Relaxed structures: amorphous Ge19Ga13Se47.6S20.4

A learned potential made each cell by melting and quenching, and set its density. DFT then relaxed only the atoms.

A cell of the glass (Ga10Ge15S16Se37), relaxed in r2SCAN-D3:
78
Lattice="13.1309 0 0 0 13.1309 0 0 0 13.1309" pbc="T T T"
S 3.98 4.533 0.085
Se 1.315 6.429 0.075
Ga 0.478 12.481 0.115
Se 8.116 8.58 0.307
Se 1.692 1.367 0.393
Ga 5.817 9.62 0.545
S 7.582 6.368 1.02
Se 11.628 12.344 1.443
Ga 5.535 2.141 1.716
S 10.955 2.956 1.935
Ge 0.445 6.822 2.251
Se 11.207 6.749 2.399
Se 6.629 0.144 2.459
Se 7.275 3.76 2.55
Ge 2.063 1.233 2.678
S 9.212 10.139 2.798
Ge 11.62 1.031 2.946
Se 4.21 6.104 2.917
Se 5.424 9.856 2.973
Ge 6.554 5.888 3.144
Se 1.521 8.824 3.098
Se 3.733 2.797 3.173
Ge 11.696 4.58 3.295
Se 0.894 4.854 3.514
Se 2.916 12.325 3.538
Ge 3.728 8.246 3.776
S 0.326 1.584 4.072
Ga 7.618 9.238 4.131
Se 9.978 0.447 4.589
S 6.458 0.64 4.588
S 7.605 6.994 4.677
Ge 9.924 11.167 4.679
Se 12.021 10.22 5.123
Ge 4.361 0.089 5.184
S 10.564 4.266 5.207
Se 8.13 10.464 6.099
Se 3.935 8.248 6.177
Se 3.729 2.04 6.534
Se 3.415 5.963 6.524
Se 4.557 11.42 6.669
S 12.756 7.103 6.779
Ge 11.701 5.135 6.911
Se 0.817 0.066 7.159
Ga 12.634 11.22 7.208
Se 0.405 3.824 7.642
Ge 1.343 6.003 7.719
Ga 2.531 11.792 7.91
Se 10.892 1.848 8.328
Se 1.239 9.808 8.433
Se 6.779 1.488 8.525
Se 9.868 5.34 8.481
Se 10.511 11.21 8.468
Ge 4.356 1.472 8.737
S 5.219 9.763 9.178
S 5.785 6.119 9.428
Se 7.43 12.645 9.446
Ge 11.029 13.084 9.692
S 3.585 3.265 9.825
Ge 10.652 3.622 9.885
Se 1.974 6.55 9.943
S 3.541 12.85 9.911
Ga 5.938 8.148 10.468
Ga 5.336 11.493 10.559
Ga 0.399 10.174 10.715
Se 13.054 12.648 10.795
Se 11.76 8.496 10.861
S 6.584 5.022 10.983
Se 8.253 8.407 11.137
Se 8.882 2.629 11.349
Ge 13.102 6.624 11.252
Se 9.144 0.36 11.373
Ge 4.907 3.414 11.589
Se 12.097 4.428 11.579
Se 4.481 8.054 12.445
S 5.802 1.69 12.535
Se 1.753 10.529 12.637
S 5.849 11.613 12.725
Ga 5.606 6.023 12.966

A cell of the glass (Ga10Ge15S16Se38), relaxed in r2SCAN-D3:
79
Lattice="13.1925 0 0 0 13.1925 0 0 0 13.1925" pbc="T T T"
Ge 3.386 1.295 0.122
Se 9.653 6.786 0.536
Se 6.463 3.178 0.554
Ge 8.136 1.54 0.807
Ga 12.903 0.899 1.225
Ga 10.495 9.026 1.159
Se 12.866 9.283 1.46
S 9.581 2.735 2.027
Se 7.695 12.702 1.99
Se 4.279 0.505 2.133
Se 11.206 12.748 2.179
Ga 7.634 3.816 2.533
Se 4.779 8.09 2.668
S 0.639 2.255 2.789
Se 3.651 4.391 2.826
Ge 12.681 11.078 2.97
Se 9.104 9.644 3.052
S 1.561 11.911 3.279
Se 7.552 5.926 3.534
Ge 4.399 2.337 3.633
Ga 5.203 5.95 3.821
Se 3.283 9.169 4.047
Se 11.261 6.738 4.072
Ga 7.186 0.261 4.173
Ge 1.167 0.692 4.32
S 6.568 2.499 4.355
Se 1.471 7.709 4.353
Ge 10.524 8.962 4.724
S 12.172 10.398 5.036
Se 6.362 10.345 5.21
S 5.491 12.374 5.216
Se 3.117 1.535 5.459
S 9.173 12.816 5.645
Se 10.602 3.433 5.872
Se 0.865 4.543 5.919
Ge 11.749 5.559 6.032
Se 12.887 0.503 6.111
Se 4.693 6.06 6.162
Ge 2.435 6.533 6.175
Ge 8.244 10.869 6.508
S 9.466 9.038 6.707
Se 2.712 11.025 6.884
S 8.031 5.67 7.365
Ge 9.123 3.764 7.633
Ga 0.712 12.079 7.657
Se 7.412 2.146 7.826
Ge 8.882 0.327 7.858
Se 11.582 6.849 7.924
Se 0.782 3.746 8.114
S 2.189 7.19 8.282
S 12.468 10.426 8.272
S 7.861 11.678 8.562
Se 5.307 9.199 8.745
Ga 2.962 9.53 8.688
S 10.804 0.899 8.785
Ga 0.331 5.957 9.013
S 1.392 0.389 9.335
Ge 7.921 5.707 9.603
Se 9.904 4.208 9.91
Se 8.489 7.946 10.098
Ge 13.038 9.99 10.349
Se 4.807 2.246 10.352
Se 5.806 5.358 10.416
Ga 5.888 7.81 10.516
Se 2.743 3.317 10.641
Ga 10.2 1.8 10.816
Se 2.123 9.883 10.876
Ge 0.252 0.144 11.141
Se 11.869 8.051 11.179
Se 0.25 6.322 11.342
S 4.432 0.42 11.511
Se 11.878 11.681 11.591
Se 8.519 0.584 11.857
Se 12.345 2.121 12.069
Ge 8.238 8.207 12.53
S 6.031 8.275 12.733
Se 9.233 10.299 12.715
Se 2.874 3.585 12.987
Se 1.534 12.908 13.184

A cell of the glass (Ga10Ge15S16Se37), relaxed in r2SCAN-D3:
78
Lattice="13.1309 0 0 0 13.1309 0 0 0 13.1309" pbc="T T T"
Ge 8.904 12.002 0.113
Ge 12.596 0.031 0.388
S 6.743 3.574 0.486
Ge 11.468 9.664 0.538
S 4.576 7.161 0.619
Se 3.785 1.718 1.14
Se 11.79 7.41 1.059
Ge 3.148 8.83 1.073
Ge 8.525 4.547 1.404
Se 0.846 3.576 1.463
S 7.182 12.763 1.46
Se 9.44 10.27 1.631
Se 4.217 10.903 1.573
Ga 6.209 1.788 1.666
Se 12.979 11.183 1.766
Se 8.08 6.75 2.094
Se 0.1 1.48 2.296
Ge 5.759 6.887 2.502
Ge 2.544 0.424 2.903
Se 9.636 3.491 3.16
Se 2.204 8.473 3.235
Se 1.447 4.318 3.554
Ge 4.106 9.841 3.712
Ga 7.877 13.006 3.714
S 10.16 0.32 3.829
Se 4.91 5.07 3.782
Ga 11.53 11.598 3.84
S 6.394 1.642 3.959
Se 6.155 8.724 3.95
Se 2.69 2.448 4.544
Ga 7.847 3.388 4.71
S 0.249 12.614 4.829
Se 11.319 9.556 5.036
Se 6.577 5.241 5.432
Se 7.692 11.393 5.414
Se 3.601 11.283 5.491
Se 12.07 2.909 5.7
Ga 0.864 1.531 5.955
Ga 10.462 1.144 6.093
S 8.488 2.223 6.631
Se 0.006 9.629 6.576
Ge 5.685 11.617 6.618
Se 3.789 7.367 6.696
Ge 12.907 11.949 6.974
Se 12.106 6.359 7.13
Se 5.045 0.565 7.551
Se 10.715 12.491 7.598
Se 1.384 0.275 7.9
Ga 12.349 4.133 7.923
Se 4.215 5.47 8.009
Se 8.445 5.925 8.194
S 6.112 10.139 8.194
Ge 4.213 8.938 8.425
Ge 8.856 3.636 8.521
S 9.85 9.116 8.548
Ge 10.526 7.012 8.733
Se 1.328 3.43 8.799
S 2.414 10.192 8.864
Se 10.873 3.007 9.424
Se 2.428 5.388 9.498
Ge 5.309 0.379 9.909
Se 7.069 3.23 9.976
S 4.648 8.094 10.424
Se 7.568 0.968 10.483
S 3.976 2.007 10.599
S 11.75 6.541 10.565
Ga 9.528 9.557 10.747
Ga 3.186 9.751 10.936
S 8.066 11.285 11.34
Se 11.705 10.332 11.485
Se 4.589 11.821 11.582
Se 0.807 0.432 11.675
Se 8.461 7.776 11.913
Ga 3.174 0.6 12.16
Ge 10.411 6.619 12.332
S 1.74 9.124 12.552
S 10.095 4.5 12.929
Se 10.389 0.745 13.054

A cell of the glass (Ga10Ge15S16Se37), relaxed in r2SCAN-D3:
78
Lattice="13.1309 0 0 0 13.1309 0 0 0 13.1309" pbc="T T T"
S 3.332 6.967 0.059
Se 5.403 6.298 0.403
Se 2.64 10.761 0.606
Se 10.093 6.239 1.234
Se 9.516 2.403 1.351
Se 0.098 3.674 1.477
Ge 5.174 4.024 1.481
Se 8.995 12.319 1.464
Ge 3.135 8.622 1.578
Se 8.639 10.007 1.848
Se 5.698 12.562 1.953
Se 2.25 1.108 2.245
Ge 3.429 12.141 2.395
Se 11.832 7.319 2.478
Ge 11.511 2.625 2.593
Ga 9.095 4.416 2.591
Se 5.045 8.701 2.964
S 6.937 4.615 3.235
Se 3.53 4.662 3.238
S 1.62 8.37 3.246
S 11.921 0.696 3.62
Ge 9.898 12.903 3.582
Ge 3.122 2.5 3.97
Ge 8.371 9.953 4.215
Ga 6.242 12.814 4.207
Ge 3.282 9.308 4.421
Se 10.647 4.037 4.459
S 2.935 11.532 4.496
Ga 11.578 6.337 4.638
S 8.459 7.725 4.602
S 8.184 0.899 4.696
Ga 6.926 2.896 4.756
Se 10.319 11.07 4.991
S 4.987 1.598 5.079
Se 6.469 10.748 5.4
Se 1.257 2.547 5.525
S 0.654 6.291 5.722
S 10.014 7.422 5.919
S 3.492 8.579 6.476
Se 7.524 4 6.771
Ge 1.36 4.469 6.953
Ga 1.345 8.173 6.998
Se 12.952 10.016 7.003
Se 3.675 4.918 7.511
Se 8.94 2.467 7.806
Se 11.485 0.183 8.243
Se 7.457 7.048 8.371
Se 8.577 10.65 8.41
Se 5.779 0.006 8.49
Se 1.956 12.214 8.542
S 13.093 4.049 8.613
Se 11.077 7.013 8.944
Se 2.314 1.535 8.991
Ga 12.403 9.107 9.126
Ge 7.405 1.527 9.351
Ge 3.947 3.469 9.386
Se 1.383 7.801 9.415
Se 5.752 8.24 9.432
Ge 9.996 12.095 9.584
Ga 13.045 5.884 10.007
S 3.164 11.042 9.998
Ga 13.005 12.726 10.02
Se 6.173 3.403 10.234
Ge 9.026 6.853 10.176
Ge 7.285 9.813 10.265
Ge 4.879 12.419 10.576
Se 11.7 10.739 10.85
Se 8.803 0.468 11.034
Se 2.618 4.086 11.225
S 10.866 3.825 11.303
Ga 2.262 1.686 11.436
Se 8.901 4.779 11.438
Se 8.712 8.592 11.727
S 6.183 11.043 11.746
Se 0.208 0.744 12.041
S 0.034 6.43 12.167
Se 4.323 0.78 12.262
Ga 11.832 4.901 13.083

A cell of the glass (Ga10Ge15S16Se38), relaxed in r2SCAN-D3:
79
Lattice="13.1925 0 0 0 13.1925 0 0 0 13.1925" pbc="T T T"
Se 5.203 12.855 0.338
Se 1.052 2.999 0.494
Ge 9.584 6.918 0.456
Ge 5.276 9.051 0.632
Ga 8.701 10.533 0.68
Se 11.873 6.26 0.755
S 5.803 6.998 1.226
Ge 3.189 11.982 1.239
Se 3.034 3.983 1.295
Se 2.234 6.16 1.569
Se 3.211 9.643 1.658
S 6.731 10.212 1.867
Ge 11.821 11.657 1.978
Se 9.564 11.698 2.579
Se 9.346 7.599 2.739
Se 7.284 1.653 2.915
Se 10.26 3.655 2.897
Se 12.142 0.607 2.974
Se 1.196 1.347 3.041
Ge 11.091 5.908 2.955
Se 13.029 9.97 3.101
Ge 6.7 7.802 3.219
Se 2.546 12.696 3.449
S 6.806 5.066 3.766
Ge 8.32 3.484 4.172
Se 5.682 0.99 4.427
Se 12.723 6.289 4.536
Se 3.997 2.736 4.852
Se 3.708 6.663 5.181
Ge 12.125 10.179 5.29
Ga 5.222 4.83 5.358
S 10.225 9.118 5.508
Ga 11.174 7.185 6.165
S 11.951 12.179 6.195
Se 8.554 2.801 6.419
S 0.616 9.079 6.414
S 9.65 5.625 6.523
Ge 6.987 1.064 6.593
Se 6.819 8.541 6.623
Se 8.009 12.13 6.725
Se 2.094 0.089 6.879
Ge 4.91 7.265 7.14
Ga 3.393 2.032 7.23
Ga 7.954 6.616 7.529
Se 5.916 5.105 7.665
Se 12.78 7.84 7.882
Se 2.463 4.009 8.113
Se 5.51 1.446 8.325
Ga 11.793 11.479 8.354
S 3.448 8.293 8.477
Se 6.863 11.586 8.714
Se 10.163 9.856 8.997
Ge 1.725 12.827 9.159
S 0.489 11.041 9.469
Se 10.616 0.147 9.69
Se 7.83 7.029 9.866
Se 10.943 4.635 9.962
Ga 8.884 11.604 10.022
S 3.686 12.203 10.068
Ga 2.177 2.955 10.207
S 0.688 1.259 10.256
Se 7.837 2.838 10.387
Ge 8.72 5.024 10.665
Ge 3.825 8.064 10.661
Ga 10.196 2.508 10.778
S 4.057 2.412 11.351
S 4.189 5.981 11.41
Se 1.609 8.375 11.512
Se 5.473 9.545 11.502
Se 0.772 4.411 11.735
Ge 3.627 0.317 11.865
S 8.539 12.203 12.228
Ga 10.808 12.909 12.204
Ge 2.211 6.285 12.398
Se 9.348 8.834 12.361
Se 11.032 1.932 12.915
S 1.785 12.826 12.944
Se 8.36 5.016 13.013
S 12.113 11.257 13.026

A cell of the glass (Ga10Ge15S16Se37), relaxed in r2SCAN-D3:
78
Lattice="13.1309 0 0 0 13.1309 0 0 0 13.1309" pbc="T T T"
S 1.556 3.783 0.14
Se 2.173 0.492 0.269
Se 6.095 0.362 0.462
Ge 9.411 4.671 0.644
S 11.033 3.134 0.789
Ga 11.689 12.531 1.026
Ge 0.975 5.733 1.131
S 9.441 12.2 1.103
Se 4.095 10.221 1.239
Se 5.853 5.122 1.539
Se 0.042 10.475 1.459
Se 7.545 3.509 1.554
S 2.582 7.172 1.57
Ga 2.219 11.631 1.566
Ge 1.602 1.266 2.368
Se 9.603 6.038 2.576
Se 11.573 7.275 2.686
Se 12.374 0.809 2.944
Se 7.158 8.49 3.068
Se 2.284 3.306 3.219
Se 13.054 5.531 3.25
Ge 8.676 12.355 3.159
Se 6.295 12.149 3.381
Ga 6.3 6.34 3.567
S 2.496 12.703 3.648
Se 9.154 1.297 4.234
S 9.708 10.818 4.376
Ge 6.121 10.016 4.483
S 3.912 9.598 4.65
Ga 0.398 12.567 4.67
Se 4.098 5.838 4.763
S 13.042 10.483 5.205
Se 7.576 5.162 5.342
Ga 2.091 2.727 5.528
Ge 3.692 7.886 6.037
Se 4.098 1.644 6.184
Se 10.61 7.668 6.156
Se 8.233 0.63 6.279
Ge 8.724 11.409 6.272
Se 0.33 1.111 6.369
Ge 5.593 5.318 6.647
S 6.847 10.247 6.582
Se 1.47 4.503 6.949
Se 1.533 7.875 6.929
Ge 1.128 10.21 7.073
Ga 9.06 6.255 7.271
Ga 2.434 0.468 7.439
S 2.949 11.429 7.393
Se 5.266 7.428 7.73
S 10.012 11.128 8.03
Se 9.36 4.044 8.113
Ge 10.243 8.898 8.137
Ge 5.229 3.767 8.576
Se 6.071 1.578 8.807
Ge 2.733 3.863 8.815
Se 8.397 7.743 9.035
Se 0.095 10.467 9.22
S 12.008 8.655 9.511
Se 2.15 1.639 9.66
S 6.283 4.921 10.217
Se 2.049 5.646 10.203
Ge 8.452 4.224 10.269
Ga 4.358 0.834 10.387
S 12.126 3.47 10.376
Se 4.084 11.678 10.606
S 8.836 2.165 11.121
Se 4.199 8.106 11.185
Ge 0.41 4.668 11.579
Se 9.266 5.908 11.756
Se 11.95 0.131 11.897
Ge 10.953 2.262 11.879
Se 5.448 2.038 12.177
Se 7.244 10.044 12.245
Se 0.757 9.946 12.352
Se 6.112 8.031 12.52
Ga 5.285 11.439 12.593
S 12.677 6.404 12.676
Ga 2.732 8.666 13.002
